Relaxed structures from a DFT study of one Sb atom on free-standing monolayer 1H-WS2 with two S vacancies, one in each face and as close as they can be

They can include metastable forms and reference structures, such as a clean host or a free molecule. Learned potentials proposed many of the starting structures, and made any amorphous part.

A slab (S52SbW27, net moment 1 μB), relaxed in r2SCAN+rVV10:
80
Lattice="14.2655 8.2362 0 -14.2655 8.2362 0 0 0 17" pbc="T T F"
S 1.521 2.639 6.639
S -1.547 2.672 6.638
S 4.735 2.734 6.584
S -0.002 5.45 6.596
S -9.543 5.508 6.593
S -6.35 5.497 6.568
S -3.164 5.482 6.57
S 3.157 5.46 6.577
S 6.352 5.489 6.577
S 9.559 5.519 6.611
S -11.21 8.235 6.635
S -7.952 8.24 6.575
S -4.758 8.247 6.567
S -1.585 8.235 6.57
S 1.583 8.224 6.569
S 4.759 8.227 6.566
S 7.956 8.234 6.58
S -6.334 10.994 6.577
S -3.153 11.013 6.582
S -0.003 10.997 6.578
S 3.164 10.991 6.569
S 6.338 10.982 6.567
S 9.52 10.974 6.576
S 1.541 13.799 6.634
S 11.207 8.24 6.652
S -1.523 13.831 6.652
W -6.342 3.663 8.13
W -3.173 3.658 8.144
W 6.337 3.659 8.138
W -7.934 6.41 8.138
W -4.757 6.41 8.126
W -1.587 6.402 8.137
W 1.582 6.394 8.14
W 4.752 6.394 8.132
W 7.937 6.41 8.147
W -9.535 9.148 8.148
W 3.171 9.148 8.126
W 6.347 9.148 8.129
W -6.349 9.156 8.132
W -3.167 9.162 8.131
W 0.002 9.15 8.132
W -4.745 11.907 8.148
W 1.583 11.898 8.143
W 4.751 11.896 8.135
W -0.015 3.631 8.192
W 3.152 3.636 8.15
W 11.133 6.432 8.207
W -12.804 9.068 8.235
W 9.529 9.159 8.153
W -1.567 11.917 8.156
W 3.142 14.645 8.188
W -1.511 0.912 8.27
W 0.045 14.725 8.262
S 1.572 2.707 9.742
S 4.751 2.742 9.703
S -4.765 2.756 9.702
S -6.34 5.495 9.691
S -3.179 5.499 9.697
S -0.004 5.499 9.715
S 3.168 5.479 9.701
S 6.338 5.489 9.699
S 9.509 5.492 9.725
S -11.123 8.242 9.742
S -7.932 8.239 9.7
S -4.757 8.242 9.688
S -1.586 8.239 9.693
S 1.588 8.234 9.693
S 4.756 8.23 9.687
S 7.928 8.242 9.703
S -6.341 10.982 9.699
S -3.161 10.985 9.705
S 0.005 10.972 9.702
S 3.173 10.971 9.696
S 6.341 10.979 9.691
S 4.763 13.719 9.713
S -1.619 2.763 9.765
S 11.101 8.269 9.769
S -1.549 13.732 9.765
S 1.586 13.696 9.759
Sb 14.232 8.226 10.434

A slab (S52SbW27, net moment 1 μB), relaxed in r2SCAN+rVV10:
80
Lattice="14.2655 8.2362 0 -14.2655 8.2362 0 0 0 17" pbc="T T F"
S -1.539 2.687 6.631
S 1.536 2.687 6.631
S -4.74 2.757 6.581
S 4.737 2.757 6.581
S -9.556 5.539 6.605
S -6.357 5.517 6.574
S -3.166 5.5 6.57
S -0.001 5.482 6.589
S 3.163 5.5 6.57
S 6.354 5.517 6.574
S 9.554 5.539 6.605
S -11.229 8.259 6.646
S -7.966 8.262 6.582
S -4.767 8.261 6.567
S -1.589 8.255 6.566
S 1.586 8.255 6.566
S 4.765 8.261 6.567
S 7.964 8.262 6.582
S 11.226 8.259 6.646
S -6.34 11.012 6.574
S -3.164 11.023 6.575
S -0.001 11.016 6.575
S 3.162 11.023 6.575
S 6.338 11.012 6.574
S -1.536 13.828 6.647
S 1.534 13.828 6.647
W -6.339 3.685 8.136
W -3.164 3.676 8.144
W 3.161 3.676 8.144
W 6.336 3.685 8.136
W -7.942 6.433 8.146
W -4.759 6.427 8.128
W -1.588 6.425 8.134
W 1.585 6.425 8.134
W 4.757 6.427 8.128
W 7.939 6.433 8.146
W -6.356 9.176 8.132
W -3.175 9.176 8.127
W -0.001 9.171 8.128
W 3.172 9.176 8.127
W 6.353 9.176 8.132
W -4.75 11.924 8.143
W -1.577 11.922 8.149
W 1.574 11.922 8.149
W 4.748 11.924 8.143
W -1.457 0.914 8.244
W 1.454 0.914 8.244
W -0.001 3.663 8.185
W -11.138 6.437 8.201
W 11.135 6.437 8.201
W -9.546 9.176 8.155
W 9.544 9.176 8.155
W -0.001 14.717 8.277
S -4.754 2.773 9.703
S -1.593 2.769 9.747
S 1.591 2.769 9.747
S 4.751 2.773 9.703
S -9.511 5.51 9.721
S -6.342 5.516 9.697
S -3.175 5.516 9.697
S -0.001 5.528 9.711
S 3.173 5.516 9.697
S 6.34 5.516 9.697
S 9.508 5.51 9.721
S -7.941 8.266 9.704
S -4.763 8.26 9.688
S -1.59 8.26 9.69
S 1.588 8.26 9.69
S 4.76 8.26 9.688
S 7.938 8.266 9.704
S -6.345 11.004 9.697
S -3.171 10.997 9.7
S -0.001 10.988 9.702
S 3.168 10.997 9.7
S 6.343 11.004 9.697
S -11.142 8.279 9.752
S 11.139 8.279 9.752
S -1.571 13.717 9.772
S 1.569 13.717 9.772
Sb 0 16.461 10.434

A slab (S52SbW27, net moment 1 μB), relaxed in r2SCAN+rVV10:
80
Lattice="14.2655 8.2362 0 -14.2655 8.2362 0 0 0 17" pbc="T T F"
Sb -0.261 0.163 6.004
S -1.635 2.919 6.11
S 1.591 2.739 6.309
S -6.399 5.517 6.321
S -0.005 5.542 6.292
S -3.232 5.579 6.264
S 1.572 8.247 6.346
S -11.154 8.273 6.337
S -4.811 8.277 6.348
S -1.621 8.274 6.327
S 7.917 8.255 6.345
S 3.142 10.98 6.345
S 6.295 10.984 6.345
S 9.445 10.99 6.255
S -1.629 13.693 6.338
S 1.553 13.717 6.286
S 4.711 13.744 6.346
S 4.736 2.763 6.38
S 3.167 5.496 6.359
S 6.345 5.515 6.397
S 9.525 5.525 6.376
S 4.74 8.239 6.366
S -7.976 8.268 6.366
S -6.368 11.013 6.384
S -3.218 10.994 6.374
S -0.033 10.977 6.351
S 11.377 8.39 6.819
W -3.204 3.686 7.735
W -0.044 3.657 7.785
W 1.518 0.916 7.883
W -6.369 3.678 7.873
W 3.135 3.668 7.924
W -7.968 6.422 7.907
W -4.803 6.426 7.879
W -1.622 6.42 7.851
W 1.563 6.412 7.898
W 4.735 6.42 7.939
W 7.95 6.445 7.948
W -0.025 9.148 7.905
W -9.567 9.166 7.935
W -6.383 9.171 7.933
W -3.209 9.155 7.916
W 3.148 9.158 7.92
W 6.325 9.16 7.926
W 9.462 9.199 7.86
W -1.611 11.873 7.934
W 1.557 11.898 7.902
W 4.716 11.908 7.906
W -0.036 14.584 7.869
W 3.098 14.661 7.888
W 6.317 3.677 7.951
W -4.779 11.918 7.953
W -3.122 14.595 7.983
W 12.837 8.396 8.87
S -1.64 2.612 9.225
S -4.725 2.747 9.394
S 1.465 2.736 9.419
S -3.196 5.454 9.385
S -0.058 5.452 9.4
S 4.708 2.756 9.501
S -6.37 5.493 9.451
S 3.128 5.496 9.485
S 6.336 5.523 9.5
S 9.525 5.533 9.529
S -11.209 8.232 9.467
S -7.977 8.239 9.487
S -4.791 8.227 9.475
S -1.615 8.213 9.455
S 1.553 8.229 9.473
S 4.736 8.256 9.494
S 7.959 8.281 9.487
S -6.369 10.993 9.512
S -3.198 10.967 9.501
S -0.011 10.965 9.478
S 3.141 10.995 9.476
S 6.323 11.01 9.461
S -1.558 13.713 9.515
S 4.696 13.75 9.457
S 1.545 13.754 9.462
S 12.774 8.219 10.996

A slab (S52SbW27, net moment 1 μB), relaxed in r2SCAN+rVV10:
80
Lattice="14.2655 8.2362 0 -14.2655 8.2362 0 0 0 17" pbc="T T F"
Sb -14.239 8.226 6.566
S 1.613 2.766 7.236
S -11.11 8.27 7.232
S -1.591 13.695 7.24
S 1.544 13.731 7.235
S -1.577 2.71 7.258
S 4.76 2.758 7.299
S -9.515 5.493 7.275
S -6.343 5.491 7.301
S -3.172 5.481 7.299
S -0.001 5.501 7.285
S 3.174 5.501 7.304
S 6.336 5.497 7.309
S 9.498 5.484 7.287
S -7.934 8.244 7.296
S -4.762 8.232 7.312
S -1.593 8.235 7.308
S 1.582 8.241 7.308
S 4.753 8.244 7.312
S 7.929 8.241 7.3
S 11.121 8.243 7.259
S -6.346 10.981 7.309
S -3.178 10.972 7.304
S -0.01 10.973 7.298
S 3.156 10.986 7.296
S 6.337 10.983 7.301
S 9.511 10.979 7.297
W 1.503 0.915 8.731
W -0.049 14.724 8.737
W 0.011 3.633 8.809
W -11.138 6.432 8.794
W 12.803 9.071 8.767
W -9.535 9.16 8.847
W 1.563 11.917 8.845
W -3.146 14.646 8.812
W -3.157 3.638 8.85
W -6.341 3.66 8.861
W 3.168 3.661 8.856
W 6.337 3.665 8.87
W -7.942 6.411 8.853
W -4.757 6.396 8.868
W -1.588 6.396 8.86
W 1.583 6.404 8.864
W 4.752 6.411 8.875
W 7.93 6.412 8.862
W -6.352 9.15 8.871
W -3.176 9.149 8.874
W 9.532 9.149 8.852
W -0.006 9.151 8.869
W 3.163 9.163 8.87
W 6.345 9.158 8.869
W -4.756 11.898 8.865
W -1.588 11.898 8.857
W 4.741 11.909 8.852
S -11.213 8.241 10.348
S 1.519 13.831 10.349
S -1.526 2.642 10.362
S -4.74 2.736 10.416
S 1.543 2.675 10.363
S 4.74 2.739 10.424
S -9.564 5.521 10.389
S -6.357 5.491 10.423
S -3.162 5.463 10.423
S -0.003 5.452 10.405
S 3.16 5.484 10.431
S 6.345 5.498 10.433
S 9.539 5.51 10.407
S -7.961 8.236 10.42
S -4.764 8.228 10.434
S -1.589 8.225 10.431
S 1.58 8.237 10.431
S 4.754 8.248 10.434
S 7.949 8.242 10.425
S 11.208 8.236 10.365
S -6.343 10.984 10.432
S -3.17 10.992 10.431
S -0.002 10.998 10.423
S 3.149 11.014 10.418
S 6.33 10.996 10.423
S -1.546 13.799 10.366

A slab (S52SbW27, net moment 1 μB), relaxed in r2SCAN+rVV10:
80
Lattice="14.2655 8.2362 0 -14.2655 8.2362 0 0 0 17" pbc="T T F"
Sb 14.197 8.225 6.624
S 11.061 8.243 7.07
S 1.529 2.748 7.232
S 4.71 2.745 7.238
S -1.631 2.773 7.168
S -6.387 5.488 7.239
S -3.217 5.508 7.224
S -0.043 5.493 7.242
S 3.125 5.496 7.241
S 6.295 5.491 7.215
S 9.487 5.487 7.172
S -11.157 8.233 7.24
S -7.97 8.235 7.244
S -4.802 8.24 7.242
S -1.626 8.239 7.245
S 4.719 8.24 7.238
S 7.896 8.261 7.181
S -6.38 10.982 7.229
S -3.211 10.976 7.228
S -0.043 10.972 7.239
S 3.133 10.972 7.247
S 6.296 10.984 7.236
S 9.452 10.973 7.185
S -1.644 13.715 7.162
S 1.563 13.696 7.212
S 4.714 13.723 7.246
S 1.545 8.237 7.252
W 7.914 6.425 8.742
W 11.065 6.482 8.674
W 9.546 9.112 8.694
W 12.586 9.151 8.669
W -0.056 14.642 8.724
W 1.505 0.922 8.794
W -3.221 3.646 8.754
W -0.066 3.641 8.784
W 3.121 3.662 8.799
W 6.306 3.669 8.789
W -7.966 6.404 8.807
W -4.801 6.403 8.799
W -1.633 6.405 8.801
W 1.542 6.404 8.809
W 4.725 6.408 8.794
W -9.561 9.15 8.801
W 3.137 9.147 8.812
W -6.384 9.16 8.803
W -3.215 9.156 8.803
W -0.044 9.153 8.812
W 6.324 9.153 8.788
W -4.787 11.915 8.778
W -1.638 11.911 8.782
W 1.54 11.891 8.802
W 4.717 11.891 8.808
W 7.891 11.881 8.79
W 3.107 14.634 8.793
S -1.684 2.669 10.303
S -3.218 5.463 10.347
S 6.34 5.511 10.335
S 9.526 5.581 10.289
S 7.991 8.233 10.303
S 14.112 8.231 10.258
S 9.517 10.895 10.305
S 1.508 13.74 10.34
S -1.678 13.821 10.292
S 1.526 2.737 10.36
S 4.716 2.752 10.355
S -6.375 5.473 10.363
S -0.056 5.469 10.36
S 3.138 5.491 10.364
S -11.173 8.242 10.356
S -7.972 8.241 10.367
S -4.801 8.237 10.364
S -1.634 8.235 10.37
S 1.545 8.234 10.376
S 4.745 8.233 10.362
S -6.37 11.008 10.355
S -3.215 11.005 10.353
S -0.06 11.001 10.362
S 3.128 10.981 10.372
S 6.317 10.971 10.363
S 4.702 13.73 10.363
